Relaxed point defects in AlSbO3 (R-3)

Each is one defect in a periodic cell, named by the atoms that it adds and removes. Nearby atoms may have rearranged, and its site needn't be the most stable one. Unless it was free, the lattice is the bulk crystal's, which may come from another functional.

One Al vacancy (Al11O36Sb12, charge -3), loosely relaxed in r2SCAN+rVV10:
59
Lattice="4.8687 -8.4328 0 -2.4344 -7.0274 6.7655 -7.3031 -1.4055 -6.7655" pbc="T T T"
Sb -4.879 -2.81 -5.405
O -4.128 -9.699 -4.632
O -1.474 -8.441 -4.598
O -6.582 -2.919 -4.607
O -4.119 -7.036 -4.376
O -6.448 -5.556 -4.428
O -3.99 -4.316 -4.441
Al -4.724 -8.514 -3.38
Al -0.146 -8.52 -3.367
Al -4.878 -5.63 -3.392
Al -2.444 -4.221 -3.392
Al -7.297 -4.06 -3.387
O -5.712 -9.788 -2.406
O 1.607 -8.473 -2.356
O -5.609 -7.032 -2.375
O -0.744 -7.028 -2.389
O -8.147 -5.577 -2.379
O -5.716 -4.28 -2.396
O -0.851 -4.304 -2.355
O -3.298 -5.513 -2.338
O -3.109 -2.82 -2.323
O -3.162 -11.383 -2.144
O -0.721 -9.693 -2.103
O -3.406 -8.45 -2.12
Sb -7.289 -7.026 -1.398
Sb -2.448 -7.022 -1.35
Sb 0.007 -11.26 -1.347
Sb -4.862 -11.243 -1.349
Sb -4.862 -14.064 1.348
Sb 2.441 -9.839 1.349
Sb -2.439 -9.85 1.364
Sb -4.866 -5.636 1.382
Sb 0.006 -5.619 1.389
O -3.993 -12.533 2.318
O -1.578 -11.333 2.346
O 0.68 -9.856 2.317
O -1.581 -8.358 2.339
O -4.004 -7.131 2.344
O -1.741 -5.623 2.337
O -1.675 -14.053 2.363
O 0.863 -12.579 2.354
O 3.279 -11.305 2.388
O -4.14 -9.822 2.362
O -6.46 -8.373 2.405
O 0.831 -7.093 2.352
Al -2.444 -12.678 3.364
Al 2.453 -12.631 3.4
Al 0.003 -11.243 3.378
Al -4.895 -8.425 3.408
Al 0.025 -8.429 3.362
Al -2.432 -7.031 3.378
O 1.721 -14.061 4.415
O -0.874 -12.549 4.422
O 1.542 -11.348 4.439
O -0.728 -9.835 4.406
O -3.287 -8.346 4.425
O -0.868 -7.13 4.42
Sb -0.005 -14.037 5.389
Sb -2.441 -9.846 5.388

One Al vacancy (Al11O36Sb12, charge -2, atomic moments summing to 0.8 μB), loosely relaxed in r2SCAN+rVV10:
59
Lattice="4.8687 -8.4328 0 -2.4344 -7.0274 6.7655 -7.3031 -1.4055 -6.7655" pbc="T T T"
Sb -2.426 -7.026 -5.394
Sb -4.877 -2.811 -5.39
O -4.117 -9.718 -4.601
O -1.492 -8.444 -4.573
O -6.572 -2.904 -4.571
O -4.123 -7.032 -4.384
O -6.45 -5.554 -4.422
O -3.988 -4.315 -4.436
Al -4.737 -8.512 -3.384
Al -0.122 -8.505 -3.371
Al -4.88 -5.63 -3.391
Al -2.436 -4.216 -3.388
Al -7.301 -4.08 -3.385
O -5.714 -9.789 -2.395
O 1.598 -8.48 -2.358
O -5.603 -7.036 -2.376
O -0.743 -7.026 -2.387
O -8.148 -5.57 -2.371
O -5.715 -4.279 -2.391
O -0.851 -4.302 -2.353
O -3.299 -5.511 -2.343
O -3.116 -2.818 -2.328
O -3.168 -11.364 -2.172
O -0.74 -9.709 -2.151
O -3.383 -8.449 -2.166
Sb 0.005 -11.253 -1.362
Sb -4.866 -11.25 -1.364
Sb -7.289 -7.032 -1.401
Sb -2.447 -7.022 -1.367
Sb -2.439 -9.848 1.366
Sb 2.437 -9.84 1.359
Sb -4.866 -5.632 1.382
Sb 0.006 -5.622 1.392
O -3.993 -12.533 2.323
O -1.579 -11.332 2.344
O 0.683 -9.857 2.323
O -1.581 -8.357 2.339
O -4.005 -7.126 2.343
O -1.735 -5.624 2.341
O -1.684 -14.054 2.361
O 0.863 -12.578 2.353
O 3.278 -11.308 2.388
O -4.144 -9.823 2.359
O -6.457 -8.373 2.397
O 0.838 -7.098 2.357
Al -2.437 -12.671 3.368
Al 2.448 -12.639 3.399
Al -0.001 -11.246 3.378
Al -4.887 -8.422 3.405
Al 0.017 -8.432 3.362
Al -2.433 -7.032 3.378
O 1.72 -14.062 4.418
O -0.872 -12.554 4.422
O 1.543 -11.348 4.439
O -0.724 -9.837 4.408
O -3.288 -8.348 4.424
O -0.867 -7.128 4.419
Sb -0.006 -14.042 5.388
Sb -2.438 -9.844 5.386

One Sb vacancy (Al12O36Sb11, charge -3), loosely relaxed in r2SCAN+rVV10:
59
Lattice="4.8687 -8.4328 0 -2.4344 -7.0274 6.7655 -7.3031 -1.4055 -6.7655" pbc="T T T"
Sb -2.478 -7.137 -5.306
O -4.123 -4.506 -4.386
O -3.927 -9.785 -4.308
O -6.502 -5.716 -4.285
O -6.454 -2.851 -4.342
O -1.628 -8.518 -4.233
O -4.105 -7.1 -4.232
Al -2.496 -4.198 -3.549
Al -7.227 -4.26 -3.361
Al -2.362 -9.918 -3.279
Al -4.911 -5.71 -3.281
Al -4.803 -8.494 -3.21
Al -0.044 -8.417 -3.217
O -0.84 -4.19 -2.67
O -3.123 -2.804 -2.384
O -3.105 -11.289 -2.266
O -5.732 -9.821 -2.277
O 1.6 -8.514 -2.29
O -3.267 -5.526 -2.29
O -5.705 -4.338 -2.253
O -0.844 -9.765 -2.175
O -3.27 -8.585 -2.164
O -5.564 -7.086 -2.164
O -0.739 -6.966 -2.243
O -8.167 -5.516 -2.203
Sb -4.83 -11.263 -1.287
Sb 0.097 -11.286 -1.319
Sb -7.361 -7.094 -1.31
Sb -2.459 -7.001 -1.254
Sb -0.247 -13.67 1.388
Sb -6.997 -9.866 1.436
Sb 2.549 -9.822 1.418
Sb -0.108 -5.9 1.457
O -4.813 -9.834 1.992
O -1.257 -7.791 2.009
O -1.315 -11.789 2.057
O -4.14 -6.904 2.215
O -4.061 -12.621 2.291
O 0.798 -9.813 2.282
O -1.846 -14.155 2.431
O 1.011 -12.51 2.382
O -6.608 -8.24 2.439
O 1.073 -7.127 2.442
O -1.736 -5.434 2.421
O 3.345 -11.269 2.452
Al -4.922 -8.369 3.115
Al -2.48 -6.949 3.108
Al -2.435 -12.633 3.247
Al -0.008 -11.242 3.223
Al -0.004 -8.383 3.226
Al 2.454 -12.591 3.499
O -3.272 -8.391 3.959
O -0.817 -9.812 4.084
O 1.709 -14.071 4.446
O -0.877 -12.521 4.411
O -0.883 -7.128 4.41
O 1.537 -11.288 4.478
Sb -2.481 -9.751 5.088
Sb -0.019 -14.007 5.384

One Sb vacancy (Al12O36Sb11, charge -2, atomic moments summing to 0.8 μB), loosely relaxed in r2SCAN+rVV10:
59
Lattice="4.8687 -8.4328 0 -2.4344 -7.0274 6.7655 -7.3031 -1.4055 -6.7655" pbc="T T T"
Sb -2.477 -7.149 -5.299
O -4.126 -4.504 -4.378
O -3.925 -9.787 -4.298
O -6.5 -5.715 -4.282
O -6.451 -2.852 -4.329
O -1.628 -8.523 -4.217
O -4.1 -7.102 -4.226
Al -2.495 -4.211 -3.55
Al -7.23 -4.264 -3.354
Al -2.367 -9.919 -3.267
Al -4.91 -5.718 -3.278
Al -4.802 -8.496 -3.207
Al -0.046 -8.423 -3.211
O -0.84 -4.182 -2.675
O -3.123 -2.802 -2.405
O -3.101 -11.293 -2.258
O -5.737 -9.821 -2.274
O 1.609 -8.511 -2.311
O -3.267 -5.525 -2.278
O -0.835 -9.778 -2.165
O -3.269 -8.586 -2.154
O -5.563 -7.088 -2.159
O -0.73 -6.969 -2.238
O -8.163 -5.524 -2.201
O -5.706 -4.347 -2.248
Sb -4.831 -11.263 -1.292
Sb 0.103 -11.304 -1.332
Sb -7.36 -7.103 -1.317
Sb -2.451 -7.007 -1.256
Sb -0.255 -13.647 1.434
Sb -7.025 -9.872 1.445
Sb 2.552 -9.818 1.425
Sb -0.091 -5.884 1.46
O -4.82 -9.838 1.992
O -1.256 -7.788 2.001
O -1.312 -11.799 2.055
O -4.151 -6.881 2.19
O -4.063 -12.63 2.299
O 0.799 -9.814 2.285
O -1.856 -14.157 2.43
O 1.016 -12.5 2.38
O -6.612 -8.24 2.431
O 1.074 -7.124 2.443
O -1.734 -5.427 2.406
O 3.347 -11.266 2.458
Al -4.93 -8.362 3.106
Al -2.473 -6.939 3.097
Al -0.002 -11.233 3.237
Al 0 -8.385 3.221
Al -2.445 -12.634 3.262
Al 2.464 -12.589 3.499
O -3.278 -8.381 3.923
O -0.827 -9.809 4.077
O 1.705 -14.072 4.424
O -0.874 -12.526 4.4
O -0.886 -7.125 4.392
O 1.537 -11.292 4.48
Sb -2.491 -9.731 5.08
Sb -0.013 -14.008 5.377

One interstitial O atom (Al12O37Sb12, charge -2), loosely relaxed in r2SCAN+rVV10:
61
Lattice="4.8687 -8.4328 0 -2.4344 -7.0274 6.7655 -7.3031 -1.4055 -6.7655" pbc="T T T"
Sb -2.483 -7.044 -5.418
Sb -4.918 -2.765 -5.399
O -4.036 -9.779 -4.474
O -1.577 -8.511 -4.461
O -4.211 -7.007 -4.482
O -4.042 -4.268 -4.472
O -6.492 -5.474 -4.404
O -6.61 -2.767 -4.397
Al -2.458 -4.202 -3.46
Al -2.48 -9.781 -3.358
Al -4.892 -8.433 -3.394
Al -0.036 -8.389 -3.377
Al -4.9 -5.611 -3.419
Al -7.309 -4.195 -3.367
O -0.843 -4.215 -2.546
O -0.861 -9.735 -2.355
O -3.342 -8.497 -2.44
O 1.551 -8.5 -2.35
O -5.617 -7.002 -2.362
O -0.747 -6.976 -2.372
O -3.307 -5.501 -2.424
O -3.157 -2.787 -2.412
O -3.153 -11.229 -2.331
O -5.742 -9.779 -2.305
O -5.723 -4.264 -2.34
O -8.174 -5.483 -2.25
Sb -4.862 -11.242 -1.35
Sb 0.023 -11.211 -1.394
Sb -7.303 -7.023 -1.363
Sb 2.385 -7.01 -1.355
Sb -0.063 -2.855 -1.393
Sb -2.413 -6.817 -1.207
O -1.665 -5.277 -0.106
Sb -0.047 -5.599 1.244
Sb -2.424 -9.816 1.346
Sb 2.412 -9.879 1.372
Sb -4.831 -5.595 1.357
O -4.191 -9.794 2.25
O -1.703 -14.042 2.331
O -4.026 -12.557 2.253
O -1.548 -11.342 2.275
O -6.462 -8.31 2.328
O 0.883 -12.57 2.371
O 3.271 -11.308 2.406
O 0.707 -9.854 2.366
O -1.595 -8.358 2.373
O 0.819 -7.151 2.414
O -3.999 -7.069 2.36
O -1.614 -5.624 2.517
Al -2.451 -12.641 3.33
Al -4.877 -8.403 3.348
Al 2.453 -12.658 3.427
Al -0.007 -11.247 3.386
Al -0.008 -8.432 3.411
Al -2.421 -7.015 3.422
O -0.879 -12.556 4.401
O -0.749 -9.86 4.416
O -3.322 -8.352 4.408
O 1.694 -14.051 4.465
O 1.558 -11.328 4.456
O -0.89 -7.158 4.528

One interstitial O atom (Al12O37Sb12, charge -1, atomic moments summing to 0.8 μB), loosely relaxed in r2SCAN+rVV10:
61
Lattice="4.8687 -8.4328 0 -2.4344 -7.0274 6.7655 -7.3031 -1.4055 -6.7655" pbc="T T T"
Sb -2.483 -7.027 -5.436
Sb -4.915 -2.778 -5.407
O -4.045 -9.761 -4.477
O -1.588 -8.521 -4.506
O -4.205 -6.998 -4.468
O -4.041 -4.268 -4.458
O -6.477 -5.467 -4.379
O -6.617 -2.784 -4.412
Al -2.454 -4.193 -3.454
Al -2.47 -9.796 -3.405
Al -4.886 -8.419 -3.414
Al -0.035 -8.402 -3.427
Al -4.882 -5.593 -3.392
Al -7.318 -4.182 -3.341
O -0.859 -4.23 -2.507
O -0.871 -9.732 -2.391
O -3.318 -8.491 -2.45
O 1.537 -8.498 -2.366
O -5.615 -7.007 -2.375
O -0.774 -7.013 -2.434
O -3.291 -5.503 -2.401
O -3.163 -2.785 -2.404
O -3.165 -11.205 -2.338
O -5.744 -9.741 -2.349
O -5.727 -4.26 -2.326
O -8.173 -5.478 -2.235
Sb -4.877 -11.202 -1.362
Sb 0.008 -11.188 -1.401
Sb 2.352 -7.01 -1.361
Sb -0.059 -2.847 -1.392
Sb -7.293 -7.013 -1.342
Sb -2.434 -6.946 -1.318
O -1.341 -5.612 -0.093
Sb 2.409 -9.878 1.382
Sb -2.426 -9.797 1.355
Sb -4.834 -5.588 1.366
Sb -0.05 -5.586 1.387
O -1.711 -14.034 2.309
O -4.033 -12.547 2.251
O -1.564 -11.323 2.29
O -4.182 -9.791 2.27
O -6.457 -8.317 2.307
O 0.878 -12.558 2.383
O 3.27 -11.313 2.415
O 0.697 -9.835 2.365
O -1.599 -8.333 2.385
O -4.003 -7.061 2.371
O 0.81 -7.129 2.353
O -1.649 -5.597 2.541
Al -2.464 -12.638 3.325
Al -0.02 -11.236 3.388
Al -4.882 -8.402 3.352
Al -0.027 -8.427 3.41
Al -2.442 -7.006 3.448
Al 2.432 -12.634 3.468
O -0.899 -12.553 4.399
O -0.75 -9.843 4.424
O -3.327 -8.344 4.424
O 1.675 -14.04 4.493
O 1.545 -11.303 4.466
O -0.878 -7.13 4.512

One interstitial Al atom (Al13O36Sb12, charge +3), loosely relaxed in r2SCAN+rVV10:
61
Lattice="4.8687 -8.4328 0 -2.4344 -7.0274 6.7655 -7.3031 -1.4055 -6.7655" pbc="T T T"
Sb -2.313 -6.899 -5.142
Sb -4.661 -3.016 -5.134
O -6.255 -5.392 -4.599
O -3.999 -9.714 -4.477
O -6.486 -2.8 -4.398
O -1.523 -8.498 -4.305
O -4.058 -6.948 -4.231
O -1.568 -5.52 -3.885
O -3.912 -4.286 -3.782
Al -7.213 -4.189 -3.494
Al -2.453 -9.842 -3.417
Al -4.85 -8.433 -3.368
Al -4.96 -5.654 -3.291
Al 0.037 -8.526 -3.25
O -8.264 -5.553 -3.002
Al -2.389 -4.273 -2.725
O -3.24 -11.325 -2.551
O -5.781 -9.774 -2.477
O -5.687 -7.043 -2.388
O -3.304 -8.563 -2.308
O 1.667 -8.461 -2.302
O -0.911 -9.802 -2.226
O -0.547 -7.098 -2.188
O -5.919 -4.451 -2.184
Sb -7.513 -6.823 -1.653
Sb -4.982 -11.368 -1.64
O -2.944 -5.569 -1.41
O -3.346 -3.086 -1.363
O -1.004 -3.959 -1.318
Sb -2.185 -7.436 -1.111
Sb -0.454 -11.325 -1.049
Al -2.439 -4.223 -0.007
Sb 0.452 -5.547 1.035
Sb 2.175 -9.438 1.105
Sb -5.06 -6.077 1.059
O -1.524 -5.36 1.349
O -3.865 -4.476 1.299
O -1.93 -2.872 1.398
Sb -2.74 -9.923 1.575
O 0.54 -9.778 2.183
O -4.017 -7.364 2.165
O 0.915 -7.074 2.204
O -1.682 -14.175 2.33
O -1.666 -8.41 2.283
O -1.692 -11.345 2.459
O -6.394 -8.501 2.611
Al -2.489 -4.155 2.715
O -4.124 -9.94 3.016
Al -0.039 -8.342 3.236
Al -2.487 -7.09 3.205
Al -2.287 -12.84 3.394
Al -0.155 -11.053 3.383
Al -4.813 -8.36 3.521
O -3.187 -5.519 3.729
O 1.563 -11.347 3.885
O -0.911 -6.954 4.123
O -0.747 -12.549 4.319
O -0.758 -9.71 4.433
O -3.288 -8.091 4.567
Sb 0.311 -13.982 5.183
Sb -2.259 -9.369 5.694

One interstitial Al atom (Al13O36Sb12, charge +2, atomic moments summing to 0.4 μB), loosely relaxed in r2SCAN+rVV10:
61
Lattice="4.8687 -8.4328 0 -2.4344 -7.0274 6.7655 -7.3031 -1.4055 -6.7655" pbc="T T T"
Sb -2.301 -6.902 -5.139
Sb -4.653 -3.002 -5.14
O -6.261 -5.396 -4.621
O -4.005 -9.708 -4.485
O -6.503 -2.795 -4.436
O -1.533 -8.506 -4.299
O -4.054 -6.953 -4.231
O -1.558 -5.524 -3.882
O -3.877 -4.308 -3.823
Al -7.205 -4.183 -3.496
Al -2.454 -9.848 -3.416
Al -4.852 -8.428 -3.366
Al -4.964 -5.641 -3.325
Al 0.024 -8.55 -3.217
O -8.262 -5.541 -2.994
Al -2.388 -4.275 -2.714
O -3.261 -11.326 -2.577
O -5.782 -9.767 -2.473
O -5.686 -7.026 -2.405
O -3.315 -8.571 -2.299
O 1.67 -8.476 -2.273
O -5.886 -4.407 -2.26
O -0.935 -9.833 -2.214
O -0.548 -7.11 -2.181
Sb -4.985 -11.366 -1.642
Sb -7.492 -6.811 -1.616
O -2.906 -5.583 -1.397
O -0.994 -3.929 -1.297
O -3.363 -3.132 -1.33
Sb -2.19 -7.457 -1.091
Sb -0.472 -11.365 -0.971
Al -2.438 -4.227 0
Sb -5.133 -6.044 0.955
Sb 0.472 -5.548 1.006
Sb 2.157 -9.437 1.098
O -1.485 -5.336 1.329
O -3.826 -4.508 1.309
O -1.941 -2.853 1.396
Sb -2.737 -9.924 1.571
O 0.536 -9.767 2.203
O -4.025 -7.307 2.185
O 0.915 -7.074 2.191
O -1.697 -14.225 2.345
O -1.678 -8.411 2.292
O -1.691 -11.346 2.464
O -6.41 -8.526 2.666
Al -2.48 -4.16 2.711
O -4.124 -9.935 3.02
Al -0.043 -8.33 3.238
Al -2.498 -7.084 3.213
Al -2.277 -12.871 3.367
Al -0.16 -11.051 3.39
Al -4.802 -8.331 3.486
O -3.159 -5.506 3.774
O 1.556 -11.347 3.887
O -0.904 -6.931 4.099
O -0.751 -12.558 4.31
O -0.758 -9.71 4.446
O -3.284 -8.09 4.565
Sb 0.306 -13.986 5.179
Sb -2.259 -9.348 5.705

One interstitial Sb atom (Al12O36Sb13, charge +5), loosely relaxed in r2SCAN+rVV10:
61
Lattice="4.8687 -8.4328 0 -2.4344 -7.0274 6.7655 -7.3031 -1.4055 -6.7655" pbc="T T T"
O -6.577 -5.521 -4.743
O -6.562 -2.941 -4.652
O -4.15 -7.006 -4.464
O -4.022 -9.731 -4.412
O -1.577 -8.53 -4.446
O -3.945 -4.283 -4.449
Al -2.468 -9.746 -3.375
Al -4.847 -8.386 -3.389
Al -0.018 -8.438 -3.389
Al -4.811 -5.629 -3.426
Al -2.474 -4.297 -3.294
Al -7.302 -4.176 -3.179
O -5.71 -6.982 -2.557
O -0.849 -9.857 -2.491
O -3.126 -11.19 -2.375
O -8.164 -5.539 -2.449
O -5.697 -4.315 -2.441
O -5.681 -9.705 -2.297
O -3.316 -8.485 -2.317
O 1.521 -8.491 -2.264
O -0.748 -7.09 -2.299
O -3.337 -5.564 -2.301
O -3.146 -2.82 -2.342
O -0.918 -4.419 -2.116
Sb -0.002 -11.257 -1.4
Sb -4.834 -11.212 -1.357
Sb -7.295 -6.983 -1.386
Sb -2.458 -7.03 -1.324
Sb 2.421 -6.999 -1.312
Sb -0.07 -2.777 0.752
Sb -2.422 -9.853 1.259
Sb -7.026 -9.775 1.291
Sb 2.147 -9.525 1.32
Sb -0.092 -5.919 1.254
Sb -4.826 -14.024 1.36
Sb -4.846 -5.678 1.406
O 3.339 -11.206 2.118
O 0.87 -12.556 2.332
O -6.343 -8.317 2.332
O 0.855 -7.274 2.276
O -1.721 -5.679 2.324
O -1.703 -14.044 2.373
O -3.981 -12.551 2.411
O 0.595 -9.826 2.43
O -3.987 -7.132 2.455
O -1.684 -11.146 2.622
O -3.932 -9.841 2.612
O -1.692 -8.543 2.631
Al 2.428 -12.677 3.355
Al -2.45 -12.768 3.471
Al 0.095 -11.303 3.458
Al 0.063 -8.414 3.55
Al -4.916 -8.348 3.521
Al -2.469 -6.94 3.498
Sb -2.432 -9.856 4.19
O 1.699 -11.266 4.338
O -0.848 -12.558 4.441
O -0.856 -7.08 4.428
O 1.711 -13.993 4.469
O -0.594 -9.847 4.671
O -3.342 -8.258 4.67

One interstitial Sb atom (Al12O36Sb13, charge +3), loosely relaxed in r2SCAN+rVV10:
61
Lattice="4.8687 -8.4328 0 -2.4344 -7.0274 6.7655 -7.3031 -1.4055 -6.7655" pbc="T T T"
Sb -2.433 -7.045 -5.369
Sb -4.854 -2.834 -5.39
O -3.987 -9.687 -4.405
O -1.591 -8.52 -4.367
O -4.172 -7.017 -4.396
O -6.399 -5.515 -4.414
O -4.007 -4.285 -4.364
O -6.585 -2.826 -4.416
Al -2.43 -9.853 -3.375
Al -7.224 -4.203 -3.367
Al -2.42 -4.233 -3.37
Al -0.025 -8.461 -3.346
Al -4.84 -8.415 -3.309
Al -4.827 -5.608 -3.33
O -3.238 -11.287 -2.463
O -5.759 -9.742 -2.357
O 1.577 -8.529 -2.355
O -8.157 -5.514 -2.435
O -0.872 -9.784 -2.314
O -3.29 -8.546 -2.279
O -5.607 -7.02 -2.346
O -0.676 -7.034 -2.304
O -3.272 -5.55 -2.292
O -5.729 -4.311 -2.281
O -0.836 -4.314 -2.313
O -3.132 -2.825 -2.298
Sb -4.9 -11.227 -1.395
Sb 0.003 -11.24 -1.353
Sb -2.398 -7.059 -1.361
Sb -7.329 -7.012 -1.408
Sb -2.44 -4.228 0.714
Sb -2.461 -9.853 1.349
Sb 2.308 -9.516 1.306
Sb -5.083 -5.895 1.294
Sb 0.357 -5.639 1.299
O 0.929 -12.697 2.08
O 3.13 -11.328 2.077
O -1.636 -5.495 2.082
O -1.788 -14.091 2.347
O -1.574 -11.331 2.328
O 0.669 -9.813 2.32
O -6.442 -8.347 2.341
O -1.59 -8.339 2.307
O -4.025 -7.163 2.316
O 0.944 -7.183 2.288
O -4.016 -12.586 2.371
O -4.139 -9.856 2.381
Al -2.471 -7.084 3.339
Al -2.441 -12.651 3.375
Al -0.056 -11.177 3.367
Al -4.881 -8.473 3.401
Al -0.03 -8.407 3.368
Al 2.425 -12.625 3.519
O 1.723 -14.069 4.305
O -0.79 -12.599 4.293
O 1.536 -11.304 4.329
O -0.862 -7.002 4.258
O -0.731 -9.801 4.427
O -3.299 -8.328 4.436
Sb 0.009 -14.062 5.327
Sb -2.442 -9.815 5.381

One interstitial Sb atom (Al12O36Sb13, charge +4, atomic moments summing to 0.5 μB), loosely relaxed in r2SCAN+rVV10:
61
Lattice="4.8687 -8.4328 0 -2.4344 -7.0274 6.7655 -7.3031 -1.4055 -6.7655" pbc="T T T"
O -6.496 -5.513 -4.606
O -6.588 -2.912 -4.497
O -4.019 -9.736 -4.398
O -1.571 -8.535 -4.449
O -4.14 -7.013 -4.45
O -3.975 -4.272 -4.45
Al -2.443 -9.806 -3.392
Al -4.839 -8.391 -3.373
Al -0.019 -8.434 -3.394
Al -4.848 -5.623 -3.435
Al -2.489 -4.288 -3.336
Al -7.263 -4.173 -3.188
O -5.66 -6.991 -2.476
O -0.843 -9.823 -2.434
O -8.152 -5.536 -2.431
O -5.683 -4.318 -2.357
O -3.134 -2.813 -2.356
O -3.13 -11.209 -2.33
O -5.677 -9.713 -2.278
O -3.289 -8.504 -2.329
O 1.529 -8.477 -2.286
O -0.745 -7.07 -2.327
O -3.326 -5.564 -2.332
O -0.919 -4.41 -2.172
Sb 0.022 -11.238 -1.381
Sb -7.293 -6.989 -1.376
Sb -4.839 -11.223 -1.341
Sb -2.456 -7.029 -1.35
Sb 2.417 -6.988 -1.324
Sb -0.144 -3.011 0.704
Sb -2.421 -9.834 1.23
Sb -4.839 -14.044 1.349
Sb -7.186 -9.776 1.336
Sb 2.228 -9.591 1.347
Sb -0.105 -5.908 1.251
Sb -4.843 -5.662 1.377
O 3.324 -11.234 2.174
O -1.701 -14.036 2.35
O 0.866 -12.547 2.321
O -6.375 -8.319 2.335
O 0.871 -7.222 2.333
O -1.735 -5.669 2.323
O -3.985 -12.545 2.369
O 0.62 -9.813 2.411
O -3.992 -7.124 2.424
O -1.68 -11.133 2.588
O -3.93 -9.829 2.582
O -1.689 -8.534 2.612
Al 2.445 -12.653 3.348
Al -2.453 -12.751 3.435
Al 0.095 -11.286 3.441
Al 0.083 -8.399 3.533
Al -4.927 -8.347 3.481
Al -2.47 -6.929 3.486
Sb -2.433 -9.838 4.175
O 1.684 -11.27 4.349
O 1.702 -13.98 4.448
O -0.855 -12.55 4.417
O -0.862 -7.083 4.426
O -0.593 -9.848 4.636
O -3.354 -8.241 4.631

One interstitial Sb atom (Al12O36Sb13, charge +2, atomic moments summing to 0.6 μB), loosely relaxed in r2SCAN+rVV10:
61
Lattice="4.8687 -8.4328 0 -2.4344 -7.0274 6.7655 -7.3031 -1.4055 -6.7655" pbc="T T T"
Sb -2.421 -7.046 -5.365
Sb -4.862 -2.822 -5.386
O -3.983 -9.708 -4.396
O -1.582 -8.519 -4.358
O -4.151 -7.018 -4.396
O -6.41 -5.525 -4.42
O -4.009 -4.29 -4.385
O -6.586 -2.815 -4.408
Al -2.431 -9.85 -3.357
Al -7.284 -4.21 -3.389
Al -2.423 -4.226 -3.379
Al -4.846 -8.42 -3.34
Al -0.017 -8.445 -3.336
Al -4.841 -5.612 -3.349
O -3.203 -11.269 -2.391
O -5.758 -9.741 -2.365
O 1.586 -8.52 -2.352
O -8.145 -5.537 -2.371
O -0.865 -9.77 -2.3
O -3.299 -8.543 -2.297
O -5.594 -7.024 -2.346
O -0.686 -7.021 -2.295
O -3.276 -5.548 -2.309
O -5.738 -4.308 -2.318
O -0.842 -4.293 -2.314
O -3.144 -2.82 -2.326
Sb -0.003 -11.257 -1.374
Sb -4.902 -11.217 -1.383
Sb -7.316 -7.052 -1.403
Sb -2.416 -7.064 -1.356
Sb -2.612 -4.343 0.597
Sb -2.459 -9.852 1.339
Sb 2.433 -9.678 1.343
Sb -5.082 -5.875 1.28
Sb 0.249 -5.629 1.316
O 0.894 -12.623 2.144
O -1.686 -5.502 2.142
O -1.578 -11.326 2.316
O 3.229 -11.333 2.281
O 0.717 -9.826 2.292
O -6.446 -8.34 2.35
O -1.576 -8.327 2.264
O -4.025 -7.15 2.293
O 0.926 -7.141 2.296
O -1.784 -14.073 2.366
O -4.012 -12.578 2.372
O -4.146 -9.85 2.361
Al -0.024 -11.202 3.331
Al -0.011 -8.418 3.329
Al -2.455 -7.047 3.301
Al -2.438 -12.637 3.388
Al -4.873 -8.458 3.391
Al 2.451 -12.607 3.512
O 1.719 -14.057 4.305
O -0.802 -12.581 4.314
O -0.862 -7.03 4.259
O 1.537 -11.309 4.378
O -0.722 -9.806 4.368
O -3.285 -8.323 4.391
Sb 0.017 -14.047 5.331
Sb -2.416 -9.79 5.366

O in place of one Al atom (Al11O37Sb12, charge +1, atomic moments summing to 1.7 μB), loosely relaxed in r2SCAN+rVV10:
60
Lattice="4.8687 -8.4328 0 -2.4344 -7.0274 6.7655 -7.3031 -1.4055 -6.7655" pbc="T T T"
Sb -2.438 -7.012 -5.341
O -6.57 -3.039 -4.884
O -1.531 -8.479 -4.556
O -6.409 -5.656 -4.491
O -3.959 -4.339 -4.476
O -4.055 -9.802 -4.257
O -4.098 -7.082 -4.269
Al -7.24 -4.239 -3.645
O -2.908 -10.099 -3.426
Al -0.115 -8.493 -3.372
Al -4.852 -5.61 -3.398
Al -2.413 -4.205 -3.394
Al -4.866 -8.363 -3.155
O -3.209 -11.248 -2.57
O -5.745 -4.21 -2.533
O -0.782 -7.032 -2.387
O -8.158 -5.413 -2.426
O -5.754 -9.766 -2.262
O 1.578 -8.496 -2.345
O -5.669 -6.935 -2.301
O -3.313 -5.474 -2.324
O -0.849 -4.308 -2.35
O -3.108 -2.809 -2.349
O -0.802 -9.73 -2.193
O -3.498 -8.398 -1.921
Sb 0.014 -11.266 -1.436
Sb -7.401 -6.922 -1.377
Sb -0.024 -2.815 -1.369
Sb -4.929 -11.257 -1.338
Sb -2.418 -6.909 -1.3
Sb 2.351 -9.909 1.318
Sb -7.173 -9.845 1.292
Sb -2.419 -9.833 1.38
Sb 0.03 -5.761 1.371
Sb -4.887 -5.625 1.383
O 3.264 -11.353 2.232
O -3.987 -12.534 2.335
O -4.14 -9.81 2.343
O -1.545 -8.338 2.347
O -1.703 -14.065 2.376
O 0.858 -12.564 2.351
O -1.57 -11.322 2.358
O 0.717 -9.851 2.367
O -6.475 -8.388 2.4
O 0.948 -7.167 2.419
O -4.004 -7.1 2.352
O -1.684 -5.629 2.351
Al -2.432 -12.671 3.381
Al 2.434 -12.645 3.354
Al -0.023 -11.257 3.399
Al -4.873 -8.407 3.394
Al -0.003 -8.431 3.423
Al -2.43 -7.021 3.383
O 1.748 -14.032 4.421
O -0.86 -12.568 4.442
O 1.571 -11.304 4.415
O -0.722 -9.836 4.438
O -3.281 -8.337 4.42
O -0.852 -7.074 4.426
Sb 0.011 -14.064 5.385
